Relaxed structures from a DFT study of one Mo atom on free-standing pristine graphene

They can include metastable forms and reference structures, such as a clean host or a free molecule. Learned potentials proposed many of the starting structures, and made any amorphous part.

A slab (C72Mo, net moment 2 μB), relaxed in r2SCAN+rVV10:
73
Lattice="14.7285 0 0 -7.3642 12.7552 0 0 0 14" pbc="T T F"
C 1.238 0.716 6.16
C 3.688 0.716 6.213
C 6.14 0.708 6.234
C 8.586 0.708 6.236
C 11.038 0.716 6.218
C 13.489 0.715 6.167
C -0.001 1.43 6.165
C 2.477 1.431 6.204
C 4.912 1.421 6.227
C 7.363 1.416 6.237
C 9.814 1.421 6.23
C 12.249 1.431 6.212
C 2.463 2.838 6.213
C 4.911 2.836 6.23
C 7.363 2.837 6.239
C 9.815 2.836 6.234
C 12.263 2.837 6.219
C -0.001 2.862 6.208
C 3.686 3.545 6.226
C 6.139 3.545 6.238
C 8.587 3.545 6.239
C 11.04 3.545 6.231
C -1.226 3.553 6.218
C 1.224 3.553 6.214
C -1.227 4.965 6.23
C 1.225 4.966 6.227
C 3.682 4.964 6.233
C 6.138 4.959 6.239
C 8.588 4.959 6.24
C 11.044 4.964 6.237
C -2.459 5.672 6.236
C -0.001 5.672 6.232
C 2.456 5.673 6.234
C 4.907 5.67 6.237
C 7.363 5.665 6.239
C 9.819 5.67 6.239
C -2.457 7.086 6.239
C -0.001 7.09 6.239
C 2.454 7.086 6.237
C 4.906 7.083 6.235
C 7.363 7.084 6.234
C 9.82 7.083 6.237
C -3.682 7.791 6.236
C -1.226 7.796 6.24
C 1.224 7.796 6.239
C 3.679 7.791 6.235
C 6.137 7.79 6.23
C 8.589 7.79 6.231
C -3.679 9.211 6.23
C -1.225 9.21 6.239
C 1.223 9.21 6.239
C 3.676 9.211 6.23
C 6.138 9.202 6.218
C 8.587 9.203 6.219
C -4.901 9.919 6.219
C -2.454 9.92 6.233
C -0.001 9.918 6.239
C 2.451 9.919 6.233
C 4.898 9.918 6.217
C 7.363 9.894 6.211
C -4.887 11.325 6.209
C -2.452 11.335 6.228
C -0.001 11.339 6.238
C 2.45 11.335 6.23
C 4.885 11.325 6.21
C 7.363 11.325 6.167
C -6.127 12.041 6.166
C -3.676 12.04 6.215
C -1.224 12.048 6.234
C 1.222 12.048 6.236
C 3.674 12.04 6.218
C 6.124 12.04 6.163
Mo 0.001 0.002 7.84

A slab (C72Mo, net moment 4 μB), relaxed in r2SCAN+rVV10:
73
Lattice="14.7285 0 0 -7.3642 12.7552 0 0 0 14" pbc="T T F"
C 1.242 0.7 5.707
C 3.692 0.703 5.684
C 6.145 0.704 5.7
C 8.598 0.704 5.715
C 11.051 0.703 5.713
C 13.501 0.699 5.721
C 2.466 1.412 5.688
C 4.918 1.413 5.689
C 7.371 1.413 5.709
C 9.824 1.413 5.718
C 12.276 1.412 5.717
C 0.007 2.838 5.721
C 2.464 2.831 5.69
C 4.918 2.83 5.69
C 7.371 2.83 5.71
C 9.825 2.83 5.724
C 12.278 2.831 5.724
C -1.222 3.542 5.717
C 1.236 3.542 5.697
C 3.689 3.539 5.687
C 6.144 3.539 5.7
C 8.598 3.539 5.72
C 11.053 3.539 5.726
C -1.221 4.958 5.715
C 1.235 4.958 5.696
C 3.69 4.957 5.687
C 6.144 4.956 5.699
C 8.598 4.956 5.718
C 11.053 4.957 5.725
C -2.449 5.666 5.721
C 0.007 5.666 5.708
C 2.462 5.666 5.69
C 4.916 5.665 5.691
C 7.371 5.664 5.707
C 9.825 5.665 5.721
C -2.448 7.082 5.717
C 0.007 7.083 5.71
C 2.462 7.082 5.695
C 4.916 7.082 5.69
C 7.371 7.081 5.7
C 9.826 7.082 5.713
C -3.675 7.79 5.712
C -1.221 7.791 5.714
C 1.234 7.791 5.704
C 3.689 7.79 5.691
C 6.144 7.79 5.691
C 8.598 7.79 5.702
C -3.675 9.207 5.702
C -1.22 9.207 5.71
C 1.234 9.207 5.706
C 3.689 9.207 5.694
C 6.143 9.207 5.688
C 8.599 9.206 5.692
C -4.902 9.915 5.691
C -2.448 9.916 5.704
C 0.007 9.916 5.71
C 2.461 9.916 5.703
C 4.916 9.915 5.69
C 7.371 9.915 5.688
C -4.901 11.331 5.685
C -2.447 11.333 5.697
C 0.007 11.333 5.709
C 2.461 11.333 5.708
C 4.915 11.331 5.696
C 7.371 11.33 5.691
C -6.128 12.038 5.689
C -3.674 12.041 5.688
C -1.22 12.042 5.702
C 1.234 12.042 5.712
C 3.688 12.041 5.706
C 6.141 12.038 5.697
C 0.007 1.412 5.755
Mo 0.027 1.406 8.316

A slab (C72Mo, net moment 4 μB), relaxed in r2SCAN+rVV10:
73
Lattice="14.7285 0 0 -7.3642 12.7552 0 0 0 14" pbc="T T F"
C 1.228 0.732 5.697
C 3.682 0.729 5.688
C 6.136 0.728 5.682
C 8.59 0.728 5.681
C 11.044 0.729 5.685
C 13.497 0.732 5.695
C -0.001 1.44 5.694
C 2.455 1.439 5.688
C 4.909 1.437 5.683
C 7.363 1.437 5.681
C 9.816 1.438 5.681
C 12.27 1.439 5.684
C -0.001 2.855 5.685
C 2.454 2.855 5.683
C 4.909 2.854 5.681
C 7.363 2.854 5.68
C 9.817 2.854 5.679
C 12.272 2.855 5.68
C -1.23 3.564 5.681
C 1.226 3.564 5.683
C 3.681 3.563 5.681
C 6.135 3.563 5.68
C 8.59 3.563 5.679
C 11.044 3.563 5.678
C -1.229 4.98 5.68
C 1.226 4.98 5.681
C 3.681 4.98 5.681
C 6.135 4.979 5.681
C 8.59 4.979 5.68
C 11.045 4.98 5.679
C -2.457 5.689 5.68
C -0.001 5.689 5.681
C 2.453 5.689 5.681
C 4.908 5.688 5.681
C 7.363 5.688 5.682
C 9.817 5.688 5.68
C -2.456 7.106 5.682
C -0.001 7.106 5.683
C 2.453 7.105 5.683
C 4.907 7.105 5.683
C 7.363 7.104 5.687
C 9.818 7.104 5.683
C -3.683 7.814 5.685
C -1.229 7.814 5.683
C 1.226 7.814 5.684
C 3.68 7.814 5.685
C 6.135 7.812 5.687
C 8.591 7.812 5.688
C -3.683 9.231 5.69
C -1.229 9.232 5.685
C 1.226 9.231 5.684
C 3.68 9.231 5.688
C 6.134 9.228 5.697
C 8.592 9.228 5.698
C -4.909 9.939 5.698
C -2.455 9.94 5.687
C -0.002 9.94 5.684
C 2.452 9.94 5.685
C 4.906 9.939 5.695
C 7.363 9.932 5.716
C -4.907 11.358 5.699
C -2.455 11.357 5.686
C -0.001 11.357 5.683
C 2.452 11.357 5.684
C 4.904 11.358 5.696
C -6.131 12.07 5.717
C -3.681 12.067 5.689
C -1.228 12.066 5.684
C 1.225 12.067 5.682
C 3.678 12.067 5.686
C 6.128 12.07 5.714
C 7.363 11.358 5.755
Mo 7.377 11.348 8.322

A slab (C72Mo, net moment 2 μB), relaxed in r2SCAN+rVV10:
73
Lattice="14.7285 0 0 -7.3642 12.7552 0 0 0 14" pbc="T T F"
C 6.39 11.408 5.498
C 5.348 11.345 6.24
Mo 7.014 12.002 7.37
C 4.873 11.272 7.574
C 4.898 9.857 7.992
C 7.337 9.999 8.007
C 3.694 12.07 7.993
C 6.137 9.215 8.091
C 11.078 0.706 8.176
C 3.689 9.193 8.17
C 8.576 9.288 8.195
C 2.467 9.927 8.179
C 2.484 11.357 8.151
C 8.63 0.726 8.317
C 9.854 1.429 8.287
C 12.316 1.422 8.323
C 9.853 2.85 8.349
C 4.932 7.097 8.344
C 7.386 7.113 8.299
C 9.83 7.129 8.326
C -3.662 7.823 8.341
C 3.699 7.791 8.328
C 6.153 7.806 8.262
C 8.599 7.851 8.272
C -3.664 9.238 8.348
C 1.254 9.23 8.305
C -4.888 9.949 8.301
C 1.264 12.066 8.293
C 1.29 0.733 8.445
C 6.18 0.731 8.439
C 13.538 0.74 8.405
C 7.403 1.44 8.394
C 12.305 2.846 8.392
C 7.402 2.855 8.407
C -1.198 3.563 8.444
C 6.175 3.566 8.445
C 8.629 3.564 8.379
C 11.077 3.564 8.364
C -1.203 4.982 8.439
C 6.169 4.983 8.418
C 8.623 4.985 8.369
C 11.07 4.984 8.373
C -2.429 5.692 8.397
C 4.941 5.684 8.425
C 7.395 5.697 8.367
C 9.84 5.703 8.354
C -2.432 7.11 8.381
C 0.024 7.105 8.414
C 2.474 7.094 8.405
C -1.205 7.815 8.391
C 1.251 7.808 8.379
C -1.203 9.234 8.386
C -2.427 9.943 8.399
C 0.025 9.942 8.352
C -4.846 11.361 8.42
C -2.406 11.359 8.44
C 0.038 11.356 8.36
C -6.029 12.074 8.401
C -1.183 12.068 8.421
C 3.732 0.733 8.488
C 4.956 1.442 8.48
C 0.032 1.453 8.467
C 2.509 1.451 8.467
C 0.037 2.867 8.461
C 2.496 2.863 8.496
C 4.952 2.858 8.482
C 1.264 3.569 8.485
C 3.722 3.567 8.502
C 1.255 4.981 8.48
C 3.714 4.98 8.477
C 0.025 5.689 8.452
C 2.481 5.683 8.468
C -3.623 12.071 8.481
